Relaxed surfaces of Au3Sb3Ta16C8 (Imm2)

Miller indices refer to the conventional cell with roughly a = 3.1 Å, b = 53.4 Å, c = 5.4 Å. A slab's termination, or an adsorbate's site, needn't be the most stable one. Unless it was free, the lattice is the bulk crystal's, which may come from another functional.

A (010) slab (3 Au, 8 C, 3 Sb and 16 Ta atoms), relaxed in RPBE:
30
Lattice="3.17 0 0 0 5.4726 0 0 0 39.1403" pbc="T T F"
Sb 0 1.883 7.384
Au 1.585 4.609 7.634
Ta 1.585 2.725 9.807
Ta 0 5.461 9.827
C 1.585 0.91 11.034
C 0 3.635 11.039
Ta 0 1.819 12.269
Ta 1.585 4.553 12.261
Ta 1.585 2.717 14.766
Ta 0 5.461 14.757
C 1.585 0.889 15.989
C 0 3.639 15.985
Ta 0 1.82 17.221
Ta 1.585 4.534 17.208
Sb 0 0.037 19.57
Au 1.585 2.772 19.57
Ta 0 1.82 21.92
Ta 1.585 4.534 21.932
C 1.585 0.889 23.151
C 0 3.639 23.155
Ta 1.585 2.717 24.375
Ta 0 5.461 24.383
Ta 0 1.819 26.871
Ta 1.585 4.553 26.879
C 1.585 0.91 28.106
C 0 3.635 28.101
Ta 1.585 2.725 29.333
Ta 0 5.461 29.314
Au 1.585 4.609 31.506
Sb 0 1.883 31.757

A (010) slab with H added as an adsorbate (6 Au, 16 C, 1 H, 6 Sb and 32 Ta atoms), relaxed in RPBE with the first 32 atoms held:
61
Lattice="3.17 5.4726 0 -3.17 5.4726 0 0 0 39.1403" pbc="T T F"
Sb 0 1.883 6.134
Sb 0 7.356 6.134
Au -1.585 4.609 6.384
Au 1.585 4.609 6.384
Ta 0 5.461 8.577
Ta -1.585 8.198 8.557
Ta 1.585 8.198 8.557
Ta 0 10.934 8.577
C 0 3.635 9.789
C -1.585 6.382 9.784
C 1.585 6.382 9.784
C 0 9.108 9.789
Ta 0 1.819 11.019
Ta -1.585 4.553 11.011
Ta 1.585 4.553 11.011
Ta 0 7.291 11.019
Ta 0 5.461 13.507
Ta -1.585 8.19 13.516
Ta 1.585 8.19 13.516
Ta 0 10.933 13.507
C 0 3.639 14.735
C -1.585 6.362 14.739
C 1.585 6.362 14.739
C 0 9.112 14.735
Ta 0 1.82 15.971
Ta -1.585 4.534 15.958
Ta 1.585 4.534 15.958
Ta 0 7.293 15.971
Sb 0 0.037 18.32
Au -1.585 2.772 18.32
Au 1.585 2.772 18.32
Sb 0 5.51 18.32
Ta 0 1.821 20.666
Ta -1.585 4.534 20.679
Ta 1.585 4.534 20.678
Ta -0.001 7.294 20.666
C -0.001 3.64 21.902
C -1.585 6.361 21.896
C 1.585 6.361 21.897
C 0 9.113 21.902
Ta -0.001 5.46 23.128
Ta -1.585 8.189 23.121
Ta 1.585 8.187 23.123
Ta 0 10.933 23.128
Ta 0 1.818 25.618
Ta -1.586 4.557 25.624
Ta 1.584 4.558 25.61
Ta -0.001 7.291 25.618
C -0.003 3.636 26.834
C 0.001 9.108 26.834
C -1.586 6.387 26.864
C 1.584 6.381 26.856
Ta 1.584 2.763 28.057
Ta 0.009 5.447 28.061
Ta 1.584 8.198 28.082
Ta -0.01 10.92 28.061
Au -1.585 4.592 30.234
Au 1.583 4.581 30.399
Sb 0.02 1.873 30.473
Sb -0.021 7.348 30.474
H 1.581 4.619 32.058

A (010) slab with H added as an adsorbate (6 Au, 16 C, 1 H, 6 Sb and 32 Ta atoms), relaxed in RPBE with the first 32 atoms held:
61
Lattice="3.17 5.4726 0 -3.17 5.4726 0 0 0 39.1403" pbc="T T F"
Sb 0 1.883 6.134
Sb 0 7.356 6.134
Au -1.585 4.609 6.384
Au 1.585 4.609 6.384
Ta 0 5.461 8.577
Ta -1.585 8.198 8.557
Ta 1.585 8.198 8.557
Ta 0 10.934 8.577
C 0 3.635 9.789
C -1.585 6.382 9.784
C 1.585 6.382 9.784
C 0 9.108 9.789
Ta 0 1.819 11.019
Ta -1.585 4.553 11.011
Ta 1.585 4.553 11.011
Ta 0 7.291 11.019
Ta 0 5.461 13.507
Ta -1.585 8.19 13.516
Ta 1.585 8.19 13.516
Ta 0 10.933 13.507
C 0 3.639 14.735
C -1.585 6.362 14.739
C 1.585 6.362 14.739
C 0 9.112 14.735
Ta 0 1.82 15.971
Ta -1.585 4.534 15.958
Ta 1.585 4.534 15.958
Ta 0 7.293 15.971
Sb 0 0.037 18.32
Au -1.585 2.772 18.32
Au 1.585 2.772 18.32
Sb 0 5.51 18.32
Ta 0 1.818 20.666
Ta -1.584 4.532 20.677
Ta 1.584 4.532 20.677
Ta 0 7.292 20.666
C 0 3.637 21.902
C -1.585 6.359 21.896
C 1.585 6.359 21.896
C 0 9.111 21.901
Ta 0 5.457 23.128
Ta -1.584 8.185 23.124
Ta 1.584 8.185 23.124
Ta 0 10.93 23.128
Ta 0 1.813 25.629
Ta -1.587 4.555 25.613
Ta 1.587 4.555 25.613
Ta 0 7.299 25.606
C 0 3.651 26.834
C 0 9.095 26.832
C -1.588 6.384 26.86
C 1.588 6.384 26.86
Ta 0 5.469 28.028
Ta -1.578 2.742 28.08
Ta 1.578 2.742 28.08
Ta 0 10.876 28.087
Au -1.426 4.727 30.344
Au 1.426 4.727 30.344
Sb 0 1.665 30.435
Sb 0 7.811 30.531
H 0 4.653 31.559
